Relaxed structures from a DFT study of interstitial H in amorphous In-Ga oxide (In:Ga = 2:1)

They can include metastable forms and reference structures, such as a clean host or a free molecule. Learned potentials proposed many of the starting structures, and made any amorphous part.

A periodic cell (Ga24HIn48O108, charge +1), relaxed in r2SCAN:
181
Lattice="13.1881 0 0 0 13.1881 0 0 0 13.1881" pbc="T T T"
In 2.467 0.877 0.206
In 8.293 0.976 0.24
O 7.518 7.385 0.338
O 11.957 10.596 0.34
In 0.76 11.196 0.387
O 2.788 11.946 0.352
O 10.224 12.899 0.502
O 10.559 8.191 0.593
O 2.434 6.964 0.71
Ga 4.424 11.166 0.781
O 3.719 3.614 0.934
Ga 8.803 8.542 0.947
Ga 0.608 7 0.98
O 8.193 10.283 0.953
In 11.862 0.947 1.069
In 10.001 4.067 1.112
O 0.695 0.369 1.244
O 6.381 1.988 1.328
O 11.861 3.062 1.261
Ga 0.223 4.006 1.401
O 7.588 4.809 1.459
O 0.395 8.755 1.525
Ga 11.759 9.289 1.634
O 9.027 2.379 1.845
O 5.627 8.452 1.833
O 7.761 12.998 1.938
O 3.578 0.868 2.061
O 12.977 5.764 2.089
In 9.446 11.841 2.193
In 3.627 7.659 2.348
Ga 7.131 3.288 2.435
In 6.823 6.661 2.371
O 5.19 11.386 2.439
In 5.77 0.264 2.466
O 4.766 5.988 2.561
O 0.674 11.266 2.64
O 1.332 3.554 2.768
O 10.095 5.295 2.809
O 8.321 8.24 2.75
O 3.043 9.579 2.761
In 6.793 9.99 2.826
In 3.391 2.893 2.938
O 10.92 10.478 2.91
O 10.98 0.217 2.989
In 1.907 13.049 3.109
O 11.656 8.079 3.215
O 5.44 3.453 3.431
Ga 11.505 6.255 3.467
In 1.059 9.307 3.519
In 9.703 1.758 3.721
O 1.938 7.272 3.872
O 8.459 10.757 3.886
In 1.33 5.223 4.041
In 12.176 11.927 4.039
In 9.846 8.842 4.053
O 7.97 3.105 4.157
O 6.986 5.819 4.241
Ga 3.893 10.314 4.215
Ga 5.037 5.25 4.285
O 5.72 0.649 4.482
O 2.653 1.504 4.508
O 3.213 4.463 4.545
O 3.095 11.916 4.542
O 0.401 0.145 4.558
In 8.924 5.011 4.64
O 5.583 9.77 4.649
O 10.68 3.321 4.733
O 12.634 5.597 4.792
O 10.026 6.815 5.02
O 8.836 0.453 5.093
O 0.047 10.265 5.147
In 6.193 2.548 5.262
O 4.679 6.86 5.386
O 2.746 9.527 5.564
In 4.06 0.22 5.693
Ga 1.196 1.266 5.785
In 8.98 11.586 5.775
In 2.813 7.449 5.895
O 11.069 11.878 5.917
O 5.468 4.407 6.035
O 9.873 9.412 6.061
Ga 11.371 2.903 6.33
Ga 6.29 9.557 6.323
In 1.584 11.157 6.385
O 7.254 8.053 6.494
In 3.382 3.84 6.626
O 1.689 5.712 6.606
Ga 8.81 1.214 6.731
O 4.528 2.041 6.67
In 6.215 6.237 6.726
O 7.161 11.141 6.69
O 12.461 1.435 6.765
O 1.544 2.796 6.789
O 8.264 5.401 6.791
In 12.796 6.102 6.765
In 11.791 9.995 6.765
O 2.135 13.137 6.835
In 9.262 7.485 6.912
O 7.253 2.106 7.085
O 13.083 8.215 7.222
O 9.854 2.602 7.312
O 12.138 4.14 7.548
O 4.79 12.482 7.535
H 0.799 8.378 7.56
O 9.33 12.957 7.713
O 12.973 11.398 7.848
O 11.027 6.679 7.909
O 2.688 7.785 7.971
In 11.537 12.974 7.979
In 8.316 3.79 8.143
O 5.379 9.658 8.111
Ga 6.283 11.583 8.297
In 5.596 1.747 8.431
In 0.279 2.587 8.435
O 2.369 10.662 8.374
O 3.858 4.701 8.494
Ga 3.549 9.259 8.63
O 10.998 9.419 8.665
In 2.201 5.86 8.818
O 5.803 6.633 8.777
In 3.07 12.733 8.803
O 8.688 8.186 8.936
Ga 11.36 5.089 9.038
O 13.127 6.111 9.209
Ga 12.02 7.907 9.174
O 6.51 0.023 9.382
O 6.608 3.43 9.388
O 9.519 4.96 9.423
O 7.792 10.88 9.418
O 12.143 1.31 9.51
O 3.833 1.423 9.507
In 6.658 8.355 9.54
Ga 9.566 10.089 9.623
O 1.226 12.971 9.693
In 8.64 12.999 9.745
O 8.926 1.984 9.835
O 1.509 3.61 9.765
O 10.53 11.921 9.808
In 0.539 10.955 9.852
Ga 9.162 6.707 9.986
O 0.186 8.881 9.953
In 5.324 5.117 10.204
O 3.508 8.804 10.415
O 4.104 11.703 10.447
O 11.837 4.066 10.517
O 10.847 7.204 10.616
Ga 2.853 2.476 10.695
O 7.599 6.597 10.855
Ga 0.087 0.6 10.996
In 10.7 2.39 10.958
Ga 7.659 2.785 11.005
O 2.13 6.168 10.964
In 0.415 4.881 11.179
O 3.93 3.866 11.323
In 1.544 8.107 11.302
O 6.38 9.3 11.338
In 5.353 13.161 11.288
O 9.521 9.979 11.489
Ga 3.485 10.333 11.479
O 12.896 12.016 11.574
O 1.465 1.684 11.707
O 1.632 10.137 11.825
O 8.52 12.658 11.802
O 6.713 1.475 11.887
O 6.623 4.128 11.855
In 10.811 11.663 12.03
O 4.912 6.287 12.13
In 7.589 10.812 12.111
O 11.886 1.234 12.151
O 4.041 1.312 12.175
O 9.126 2.842 12.362
Ga 11.103 7.013 12.441
O 12.968 6.931 12.469
In 7.871 5.544 12.626
O 10.008 5.568 12.817
In 5.559 8.101 12.811
In 5.251 2.852 12.931
In 3.193 5.24 12.873
O 5.816 11.882 12.888
O 1.116 4.466 13.061
O 4.104 9.598 13.061

A periodic cell (Ga24HIn48O108, charge +1), relaxed in HSE06:
181
Lattice="13.1881 0 0 0 13.1881 0 0 0 13.1881" pbc="T T T"
In 2.482 0.825 0.195
In 8.311 0.976 0.233
O 7.509 7.364 0.349
O 11.979 10.594 0.349
O 2.815 11.914 0.319
In 0.764 11.206 0.412
O 10.243 12.891 0.491
O 10.542 8.212 0.569
O 2.429 6.946 0.738
Ga 4.464 11.16 0.759
O 3.763 3.66 0.944
O 8.192 10.272 0.946
Ga 0.606 7.02 0.998
Ga 8.788 8.528 0.951
In 11.875 0.942 1.055
In 10.026 4.053 1.126
O 0.693 0.316 1.21
O 11.885 3.054 1.259
O 6.369 1.991 1.352
Ga 0.233 4.022 1.387
O 7.566 4.81 1.463
O 0.384 8.752 1.593
Ga 11.749 9.287 1.64
O 9.039 2.38 1.841
O 5.628 8.451 1.82
O 7.783 13.008 1.924
O 3.55 0.879 2.054
O 12.973 5.765 2.082
In 9.454 11.838 2.178
In 3.627 7.67 2.336
Ga 7.109 3.302 2.444
In 6.804 6.657 2.372
O 5.232 11.403 2.408
In 5.799 0.268 2.481
O 4.758 6.017 2.6
O 1.357 3.594 2.747
O 0.704 11.276 2.657
O 10.097 5.258 2.827
O 8.3 8.24 2.753
O 3.072 9.581 2.775
In 6.79 9.98 2.821
In 3.392 2.906 2.93
O 10.922 10.487 2.911
O 10.98 0.217 2.975
In 1.918 13.057 3.12
O 11.576 8.056 3.184
O 5.422 3.462 3.448
Ga 11.488 6.244 3.474
In 1.098 9.339 3.539
In 9.698 1.753 3.712
O 1.947 7.285 3.881
O 8.453 10.76 3.868
In 1.336 5.245 4.028
In 9.825 8.836 4.047
In 12.177 11.938 4.036
O 7.956 3.101 4.151
O 6.978 5.811 4.23
Ga 3.899 10.319 4.234
Ga 5.026 5.26 4.307
O 0.394 0.17 4.537
O 5.712 0.671 4.482
O 2.659 1.506 4.507
O 3.13 11.933 4.531
O 3.196 4.469 4.567
In 8.9 5.007 4.638
O 10.667 3.291 4.743
O 5.589 9.78 4.657
O 12.649 5.624 4.789
O 9.997 6.795 5.022
O 8.841 0.46 5.096
O 0.049 10.283 5.15
In 6.184 2.561 5.268
O 4.678 6.855 5.426
O 2.717 9.537 5.545
In 4.064 0.228 5.699
In 8.975 11.595 5.747
Ga 1.208 1.261 5.777
In 2.814 7.459 5.89
O 11.053 11.865 5.897
O 5.458 4.407 6.047
O 9.871 9.395 6.041
Ga 11.357 2.892 6.34
Ga 6.301 9.551 6.33
In 1.57 11.154 6.403
O 7.241 8.037 6.509
In 3.376 3.836 6.636
O 1.679 5.749 6.622
Ga 8.804 1.218 6.734
O 4.528 2.042 6.682
O 7.177 11.134 6.687
O 12.447 1.429 6.774
O 1.544 2.783 6.788
O 8.239 5.388 6.793
In 12.795 6.103 6.766
In 6.204 6.227 6.754
In 11.771 10.002 6.752
O 2.135 13.123 6.824
In 9.253 7.474 6.904
O 7.245 2.104 7.083
O 13.058 8.223 7.208
O 9.834 2.612 7.314
O 12.138 4.135 7.542
H 0.764 8.401 7.546
O 4.795 12.482 7.539
O 9.342 12.974 7.717
O 12.949 11.398 7.845
O 11.028 6.677 7.901
O 2.718 7.812 7.955
In 11.532 12.981 7.988
In 8.307 3.793 8.146
O 5.394 9.659 8.126
Ga 6.298 11.582 8.292
In 5.601 1.734 8.433
In 0.277 2.583 8.419
O 2.37 10.671 8.363
O 3.822 4.715 8.495
Ga 3.558 9.28 8.644
O 10.973 9.419 8.645
In 2.209 5.919 8.8
O 5.818 6.602 8.807
In 3.075 12.727 8.808
O 8.684 8.146 8.919
Ga 11.369 5.088 9.03
O 13.131 6.108 9.186
Ga 12 7.913 9.158
O 6.512 0.018 9.387
O 6.612 3.413 9.393
O 9.53 4.955 9.403
O 7.815 10.898 9.405
O 12.157 1.311 9.506
O 3.849 1.407 9.517
In 6.681 8.319 9.549
Ga 9.581 10.133 9.618
O 1.23 12.949 9.689
O 1.499 3.549 9.777
In 0.522 10.961 9.842
O 10.532 11.935 9.803
In 8.644 13.006 9.751
O 8.937 1.977 9.856
O 0.17 8.895 9.925
Ga 9.176 6.694 9.981
In 5.308 5.095 10.217
O 3.456 8.832 10.419
O 11.838 4.077 10.519
O 4.071 11.716 10.475
O 10.857 7.193 10.616
Ga 2.859 2.455 10.703
O 2.099 6.183 10.94
O 7.639 6.585 10.881
Ga 0.089 0.595 10.989
In 10.709 2.397 10.962
Ga 7.661 2.777 11.016
In 0.443 4.843 11.143
O 3.918 3.862 11.327
In 1.494 8.111 11.287
O 6.43 9.271 11.334
In 5.353 13.163 11.287
O 9.537 10.004 11.477
Ga 3.434 10.346 11.503
O 12.879 12.013 11.549
O 1.491 1.634 11.714
O 8.523 12.658 11.8
O 6.718 1.472 11.905
O 6.625 4.126 11.861
O 1.595 10.116 11.86
In 10.825 11.651 12.034
O 11.9 1.252 12.145
O 4.885 6.3 12.108
In 7.606 10.81 12.107
O 4.059 1.314 12.191
O 9.134 2.838 12.361
Ga 11.108 7.013 12.446
O 12.972 6.981 12.492
In 7.889 5.529 12.639
In 5.569 8.094 12.794
O 5.836 11.866 12.85
In 5.256 2.852 12.943
In 3.189 5.245 12.872
O 10.021 5.564 12.851
O 1.115 4.471 13.036
O 4.13 9.596 13.045

A periodic cell (Ga24HIn48O108, charge -1), relaxed in r2SCAN:
181
Lattice="13.1881 0 0 0 13.1881 0 0 0 13.1881" pbc="T T T"
In 2.283 0.775 0.221
In 8.333 0.964 0.236
O 12.005 10.55 0.234
O 7.517 7.358 0.325
O 10.542 8.17 0.514
In 0.886 10.947 0.465
O 2.845 11.904 0.558
O 10.28 12.864 0.553
O 2.426 6.99 0.656
Ga 4.486 11.147 0.816
O 3.792 3.69 0.938
Ga 8.8 8.521 0.919
O 8.195 10.264 0.944
In 12.136 0.74 0.959
O 11.942 2.933 0.995
In 10.112 3.985 1.01
Ga 0.6 6.963 0.954
O 6.429 1.973 1.296
Ga 0.275 3.895 1.36
O 7.541 4.801 1.412
O 0.403 8.75 1.525
Ga 11.735 9.273 1.554
O 0.897 1.162 1.791
O 9.052 2.388 1.798
O 5.629 8.425 1.821
O 12.838 5.695 1.886
O 7.796 13.01 1.962
O 3.703 0.883 2.103
In 9.464 11.818 2.196
In 6.809 6.625 2.338
In 3.616 7.644 2.328
Ga 7.143 3.287 2.405
In 5.782 0.272 2.486
O 5.259 11.345 2.48
O 4.748 5.981 2.576
O 0.701 11.352 2.603
O 10.07 5.223 2.726
O 8.329 8.21 2.73
O 3.059 9.589 2.705
O 1.42 3.757 2.751
In 6.825 9.934 2.837
In 3.382 2.883 2.898
O 10.936 10.436 2.864
O 11.107 0.2 2.983
O 11.592 8.001 3.092
In 1.967 13.101 3.165
Ga 11.536 6.168 3.265
O 5.455 3.434 3.414
In 1.097 9.318 3.514
In 9.748 1.715 3.637
O 1.941 7.268 3.821
O 8.482 10.728 3.876
In 9.872 8.785 4.038
In 12.189 11.889 4.038
O 7.99 3.073 4.122
Ga 3.933 10.332 4.15
In 1.396 5.226 4.193
O 6.989 5.801 4.211
Ga 5.043 5.236 4.292
O 5.747 0.628 4.522
O 3.197 11.94 4.54
O 2.592 1.505 4.556
O 10.688 3.298 4.65
O 3.265 4.394 4.582
In 8.929 4.983 4.596
O 5.576 9.696 4.648
O 12.597 5.544 4.656
O 0.592 12.937 4.875
O 8.88 0.424 5.019
O 10.006 6.775 5.018
O 13.163 10.177 5.048
In 6.212 2.541 5.242
O 4.625 6.818 5.406
O 2.667 9.568 5.444
In 4.079 0.218 5.742
In 8.97 11.551 5.777
Ga 1.194 1.231 5.869
In 2.759 7.52 5.899
O 11.057 11.816 5.911
O 5.504 4.382 6.034
O 9.825 9.375 6.046
Ga 11.377 2.909 6.252
Ga 6.268 9.53 6.334
In 1.513 11.239 6.274
O 1.591 5.77 6.486
O 7.207 8.015 6.519
Ga 8.814 1.207 6.647
O 12.474 1.443 6.641
In 3.414 3.808 6.64
In 12.648 6.198 6.593
O 4.548 2.032 6.688
In 11.799 9.885 6.721
O 7.132 11.123 6.672
O 1.553 2.81 6.809
O 8.23 5.365 6.779
In 6.153 6.214 6.77
In 9.216 7.438 6.883
O 2.191 13.165 6.957
O 7.257 2.066 7.065
O 9.863 2.589 7.244
O 12.918 8.155 7.16
O 12.126 4.167 7.442
O 4.808 12.502 7.589
O 9.281 12.944 7.636
O 12.996 11.398 7.734
O 10.925 6.604 7.926
In 11.519 12.937 7.901
O 2.951 7.667 7.952
In 8.31 3.755 8.127
O 5.383 9.654 8.127
O 2.37 10.624 8.306
Ga 6.272 11.535 8.312
In 5.597 1.655 8.434
In 0.236 2.656 8.416
O 3.857 4.752 8.45
Ga 3.539 9.231 8.639
In 2.137 5.863 8.743
O 11.101 9.459 8.725
O 5.901 6.593 8.828
O 8.738 8.199 8.905
In 3.03 12.651 8.865
Ga 11.368 5.049 8.993
Ga 12.141 7.864 8.993
O 13.117 6.02 9.191
O 12.249 1.221 9.381
O 6.578 3.381 9.359
O 9.527 4.887 9.446
O 7.781 10.838 9.401
O 6.495 13.162 9.43
O 3.824 1.353 9.556
In 6.725 8.349 9.557
Ga 9.606 10.082 9.606
O 1.568 3.648 9.669
In 0.445 10.751 9.684
O 10.453 11.95 9.707
In 8.605 12.976 9.701
O 8.886 1.96 9.759
Ga 9.244 6.693 9.928
O 0.35 8.701 9.856
O 1.248 12.674 9.994
In 5.303 5.082 10.181
O 11.908 3.899 10.387
O 3.515 8.784 10.426
O 4.112 11.658 10.474
O 10.921 7.163 10.557
Ga 2.838 2.481 10.68
In 10.702 2.265 10.825
O 2.158 6.106 10.924
O 7.719 6.66 10.871
Ga 7.649 2.761 10.98
H 12.417 11.252 10.984
Ga 0.185 0.506 11.114
In 0.444 4.807 11.13
O 3.96 3.823 11.307
In 1.58 8.03 11.342
O 6.396 9.302 11.341
In 5.277 13.168 11.327
O 9.515 10.016 11.469
Ga 3.467 10.296 11.493
O 1.376 1.856 11.647
O 6.647 4.123 11.823
O 8.559 12.679 11.798
O 11.654 0.794 11.88
O 6.666 1.47 11.862
O 1.63 10.062 11.861
In 10.817 11.717 11.985
O 4.916 6.282 12.093
In 7.603 10.829 12.101
O 3.925 1.269 12.253
O 9.166 2.772 12.286
Ga 11.131 6.997 12.375
O 12.998 6.957 12.435
In 7.916 5.526 12.595
In 3.202 5.236 12.841
O 10.058 5.525 12.768
In 5.574 8.085 12.792
O 0.445 12.845 12.85
In 5.231 2.809 12.931
O 5.848 11.889 12.902
O 1.143 4.477 13.029
O 4.14 9.595 13.065

A periodic cell (Ga24HIn48O108, charge -1), relaxed in HSE06:
181
Lattice="13.1881 0 0 0 13.1881 0 0 0 13.1881" pbc="T T T"
In 2.302 0.749 0.226
In 8.352 0.968 0.233
O 12.013 10.54 0.236
O 7.504 7.344 0.331
O 10.521 8.181 0.493
In 0.88 10.952 0.473
O 2.869 11.886 0.497
O 10.308 12.861 0.55
O 2.426 6.962 0.697
Ga 4.518 11.155 0.785
O 3.818 3.711 0.939
Ga 8.783 8.511 0.92
O 8.193 10.255 0.932
In 12.152 0.748 0.961
O 11.967 2.936 1.009
In 10.138 3.974 1.021
Ga 0.6 6.98 0.959
O 6.426 1.981 1.315
Ga 0.29 3.918 1.352
O 7.518 4.809 1.421
O 0.39 8.746 1.567
Ga 11.721 9.268 1.552
O 0.915 1.137 1.788
O 9.073 2.386 1.793
O 5.625 8.421 1.816
O 12.847 5.701 1.886
O 7.812 13.02 1.943
O 3.705 0.885 2.112
In 9.467 11.815 2.178
In 6.79 6.626 2.344
In 3.615 7.648 2.33
Ga 7.12 3.304 2.415
O 5.294 11.365 2.438
In 5.798 0.28 2.497
O 4.741 6.002 2.612
O 0.725 11.357 2.603
O 1.44 3.783 2.739
O 10.084 5.193 2.738
O 8.306 8.214 2.728
O 3.075 9.581 2.737
In 6.816 9.936 2.829
In 3.384 2.889 2.892
O 10.931 10.438 2.859
O 11.11 0.196 2.982
O 11.534 7.984 3.066
In 1.973 13.109 3.182
Ga 11.536 6.159 3.264
O 5.436 3.438 3.43
In 1.112 9.335 3.517
In 9.747 1.711 3.631
O 1.95 7.28 3.842
O 8.472 10.737 3.854
In 9.85 8.773 4.026
In 12.191 11.889 4.031
O 7.978 3.074 4.113
In 1.403 5.242 4.189
O 6.984 5.788 4.201
Ga 3.925 10.325 4.189
Ga 5.033 5.238 4.311
O 5.739 0.648 4.522
O 3.221 11.951 4.535
O 2.589 1.502 4.562
O 3.251 4.394 4.604
In 8.914 4.981 4.588
O 10.677 3.273 4.661
O 12.611 5.571 4.659
O 5.581 9.716 4.655
O 0.595 12.925 4.88
O 8.883 0.431 5.021
O 9.97 6.765 5.016
O 13.17 10.182 5.041
In 6.21 2.549 5.248
O 4.627 6.81 5.438
O 2.664 9.579 5.467
In 4.085 0.22 5.748
In 8.969 11.557 5.746
Ga 1.199 1.22 5.874
In 2.768 7.526 5.9
O 11.045 11.804 5.89
O 5.497 4.378 6.042
O 9.818 9.363 6.017
Ga 11.37 2.9 6.261
Ga 6.28 9.526 6.338
In 1.498 11.243 6.28
O 1.584 5.8 6.491
O 7.196 8.001 6.52
Ga 8.812 1.206 6.65
O 12.473 1.439 6.637
In 3.414 3.793 6.649
In 12.658 6.199 6.602
O 4.553 2.026 6.701
In 11.778 9.89 6.697
O 7.153 11.112 6.672
O 1.561 2.792 6.821
O 8.212 5.352 6.782
In 6.154 6.203 6.783
In 9.207 7.432 6.875
O 2.199 13.152 6.955
O 7.254 2.063 7.063
O 12.874 8.164 7.149
O 9.851 2.592 7.243
O 12.129 4.157 7.443
O 4.817 12.499 7.592
O 9.298 12.953 7.638
O 12.969 11.401 7.722
O 10.924 6.595 7.916
O 2.947 7.694 7.946
In 11.512 12.95 7.904
In 8.308 3.752 8.126
O 5.395 9.656 8.133
O 2.362 10.638 8.301
Ga 6.291 11.534 8.305
In 5.606 1.645 8.437
In 0.238 2.651 8.407
O 3.823 4.753 8.45
Ga 3.542 9.254 8.639
In 2.139 5.898 8.729
O 11.05 9.458 8.688
O 5.894 6.562 8.841
O 8.716 8.148 8.889
In 3.035 12.649 8.867
Ga 11.378 5.05 8.991
Ga 12.106 7.878 8.969
O 13.13 6.023 9.166
O 12.236 1.24 9.366
O 6.585 3.367 9.363
O 9.536 4.876 9.424
O 7.808 10.864 9.392
O 6.501 13.16 9.431
O 3.839 1.342 9.565
In 6.734 8.299 9.568
Ga 9.615 10.133 9.605
O 1.56 3.603 9.684
In 0.427 10.773 9.657
O 10.465 11.972 9.711
In 8.614 12.986 9.709
O 8.897 1.954 9.774
O 0.296 8.735 9.843
Ga 9.246 6.67 9.919
O 1.232 12.681 9.971
In 5.297 5.061 10.191
O 11.902 3.922 10.405
O 3.468 8.813 10.418
O 4.074 11.675 10.499
O 10.919 7.145 10.553
Ga 2.848 2.467 10.688
In 10.715 2.27 10.822
O 2.131 6.125 10.906
O 7.738 6.628 10.883
Ga 7.655 2.752 10.99
H 12.431 11.277 10.989
Ga 0.198 0.498 11.13
In 0.466 4.784 11.104
O 3.955 3.824 11.31
In 1.527 8.038 11.3
O 6.442 9.27 11.335
In 5.277 13.171 11.322
O 9.53 10.043 11.459
Ga 3.428 10.305 11.512
O 1.412 1.819 11.667
O 6.651 4.117 11.831
O 8.569 12.681 11.801
O 11.679 0.822 11.881
O 6.672 1.467 11.875
O 1.609 10.03 11.899
In 10.829 11.716 11.995
O 4.894 6.294 12.079
In 7.618 10.827 12.092
O 3.946 1.269 12.271
O 9.176 2.762 12.282
Ga 11.127 6.993 12.375
O 12.992 6.992 12.452
In 7.922 5.514 12.612
In 3.201 5.239 12.843
O 10.057 5.521 12.799
In 5.579 8.081 12.782
In 5.238 2.806 12.94
O 5.867 11.873 12.853
O 0.444 12.838 12.862
O 1.145 4.482 13.007
O 4.169 9.597 13.049

A periodic cell (Ga24In48O108), relaxed in r2SCAN:
180
Lattice="13.1881 0 0 0 13.1881 0 0 0 13.1881" pbc="T T T"
O 11.985 10.568 0.105
In 2.257 0.792 0.2
In 8.296 1.018 0.294
O 7.501 7.391 0.33
O 10.524 8.195 0.53
In 0.867 10.988 0.46
O 2.825 11.928 0.538
O 10.253 12.943 0.634
O 2.402 7.038 0.651
Ga 4.452 11.154 0.847
Ga 8.779 8.558 0.924
In 12.116 0.799 0.977
O 11.928 2.981 1.007
O 3.783 3.731 0.966
Ga 0.578 7.001 0.968
O 8.175 10.303 0.972
In 10.088 4.024 1.053
O 6.415 2.009 1.329
Ga 0.268 3.934 1.376
O 7.543 4.832 1.446
O 0.377 8.813 1.479
Ga 11.712 9.328 1.508
O 0.885 1.178 1.776
O 5.617 8.464 1.836
O 9.041 2.418 1.852
O 12.844 5.733 1.915
O 7.755 13.035 1.998
O 3.68 0.908 2.116
In 3.607 7.67 2.339
In 9.436 11.877 2.261
Ga 7.134 3.319 2.442
In 6.804 6.662 2.36
In 5.747 0.303 2.512
O 5.225 11.367 2.509
O 4.746 6.01 2.586
O 0.681 11.39 2.595
O 8.32 8.244 2.74
O 3.043 9.622 2.705
O 1.401 3.77 2.775
O 10.074 5.266 2.756
O 10.938 10.481 2.815
In 3.374 2.915 2.917
In 6.822 9.972 2.855
O 11.085 0.238 3.04
O 11.615 8.053 3.096
In 1.958 13.141 3.174
Ga 11.536 6.219 3.296
O 5.448 3.455 3.447
In 1.073 9.334 3.494
In 9.728 1.747 3.704
O 1.928 7.298 3.817
O 8.491 10.755 3.906
In 9.879 8.815 4.03
In 12.188 11.92 4.043
Ga 3.935 10.365 4.146
O 7.984 3.102 4.161
In 1.388 5.254 4.205
O 6.986 5.832 4.234
Ga 5.039 5.254 4.303
O 5.743 0.649 4.547
O 2.59 1.532 4.577
O 3.257 4.425 4.601
In 8.932 5.019 4.619
O 3.179 11.966 4.567
O 10.672 3.341 4.696
O 12.598 5.597 4.686
O 5.584 9.755 4.675
O 0.593 12.968 4.891
O 10.007 6.82 5.026
O 13.164 10.198 5.038
O 8.899 0.443 5.117
In 6.226 2.555 5.282
O 4.624 6.845 5.406
O 2.677 9.589 5.443
In 4.081 0.247 5.767
In 9.002 11.563 5.81
Ga 1.198 1.269 5.891
In 2.763 7.549 5.907
O 11.083 11.841 5.93
O 9.834 9.406 6.044
O 5.51 4.405 6.055
In 1.538 11.278 6.215
Ga 11.374 2.947 6.289
Ga 6.292 9.587 6.353
O 1.595 5.812 6.511
O 7.214 8.061 6.531
In 12.665 6.248 6.624
O 12.485 1.482 6.67
O 4.56 2.057 6.712
In 3.431 3.836 6.661
In 11.804 9.905 6.717
O 7.164 11.174 6.715
Ga 8.861 1.204 6.758
O 1.568 2.841 6.837
O 8.236 5.398 6.795
In 6.167 6.252 6.752
In 9.217 7.478 6.896
O 2.185 0.002 6.985
O 7.278 2.052 7.11
O 12.934 8.205 7.227
O 9.882 2.622 7.314
O 12.139 4.208 7.461
O 4.83 12.561 7.636
O 13.029 11.401 7.717
O 9.415 12.96 7.759
O 10.918 6.634 7.932
In 11.613 12.977 7.929
O 2.953 7.705 7.967
In 8.289 3.783 8.138
O 5.425 9.7 8.164
O 2.424 10.642 8.284
In 0.25 2.72 8.442
Ga 6.306 11.582 8.355
In 5.6 1.636 8.457
O 3.848 4.764 8.482
Ga 3.599 9.247 8.648
O 11.07 9.489 8.721
In 2.143 5.896 8.766
O 5.879 6.603 8.818
O 8.726 8.211 8.937
In 3.013 12.694 8.89
Ga 11.358 5.077 9
Ga 12.093 7.888 9.022
O 13.102 6.074 9.218
O 12.319 1.243 9.415
O 6.576 3.382 9.383
O 7.868 10.909 9.432
O 9.521 4.898 9.46
In 0.617 10.67 9.546
O 6.532 13.175 9.49
O 3.791 1.387 9.562
In 6.714 8.323 9.584
O 1.556 3.719 9.707
Ga 9.615 10.059 9.681
O 8.893 1.957 9.82
In 8.682 12.973 9.778
Ga 9.216 6.692 9.949
O 10.627 11.926 9.92
O 0.215 8.756 9.999
O 1.153 12.578 10.035
In 5.3 5.095 10.192
O 11.908 3.933 10.396
O 3.477 8.838 10.437
O 4.078 11.713 10.495
O 10.886 7.19 10.574
Ga 2.824 2.536 10.68
In 10.674 2.352 10.897
O 2.149 6.162 10.942
O 7.682 6.649 10.877
Ga 7.627 2.773 11.004
Ga 0.125 0.546 11.095
In 0.415 4.891 11.158
O 3.949 3.854 11.33
O 6.351 9.328 11.331
In 5.274 0.005 11.363
In 1.574 8.069 11.396
O 9.466 9.994 11.539
Ga 3.448 10.347 11.514
O 1.38 1.831 11.613
O 6.623 4.139 11.845
O 1.595 10.124 11.835
O 11.606 0.841 11.906
O 6.667 1.483 11.909
O 8.552 12.68 11.868
O 4.901 6.312 12.101
In 7.554 10.835 12.132
In 10.675 11.776 12.098
O 3.924 1.298 12.277
O 9.131 2.825 12.339
Ga 11.104 7.017 12.391
O 12.973 6.953 12.447
In 7.891 5.54 12.623
O 10.034 5.549 12.786
In 5.552 8.112 12.809
O 0.382 12.859 12.827
In 3.191 5.266 12.857
O 5.816 11.889 12.925
In 5.214 2.839 12.961
O 1.141 4.481 13.035
O 4.101 9.612 13.077
